Relaxed crystal structures

SrPuF6 (Fm-3m), relaxed in r2SCAN:
{"group": "Fm-3m", "cell": {"a": 9.128}, "sites": [["Sr", "4a", 0, 0, 0], ["Pu", "4b", 0.5, 0.5, 0.5], ["F", "24e", 0.2645, 0, 0]]}

NaNbF6 (Fm-3m), relaxed in r2SCAN:
{"group": "Fm-3m", "cell": {"a": 8.347}, "sites": [["Na", "4a", 0, 0, 0], ["Nb", "4b", 0.5, 0.5, 0.5], ["F", "24e", 0.2719, 0, 0]]}

CaPdF6 (Fm-3m), relaxed in r2SCAN:
{"group": "Fm-3m", "cell": {"a": 8.283}, "sites": [["Ca", "4a", 0, 0, 0], ["Pd", "4b", 0.5, 0.5, 0.5], ["F", "24e", 0.2699, 0, 0]]}

NaOsF6 (Fm-3m), relaxed in r2SCAN:
{"group": "Fm-3m", "cell": {"a": 8.306}, "sites": [["Na", "4a", 0, 0, 0], ["Os", "4b", 0.5, 0.5, 0.5], ["F", "24e", 0.273, 0, 0]]}

LuScF6 (Fm-3m), relaxed in HSE06:
{"group": "Fm-3m", "cell": {"a": 8.316}, "sites": [["Lu", "4a", 0, 0, 0], ["Sc", "4b", 0.5, 0.5, 0.5], ["F", "24e", 0.2575, 0, 0]]}

SrCeF6 (Fm-3m), relaxed in r2SCAN:
{"group": "Fm-3m", "cell": {"a": 9.167}, "sites": [["Sr", "4a", 0, 0, 0], ["Ce", "4b", 0.5, 0.5, 0.5], ["F", "24e", 0.2637, 0, 0]]}
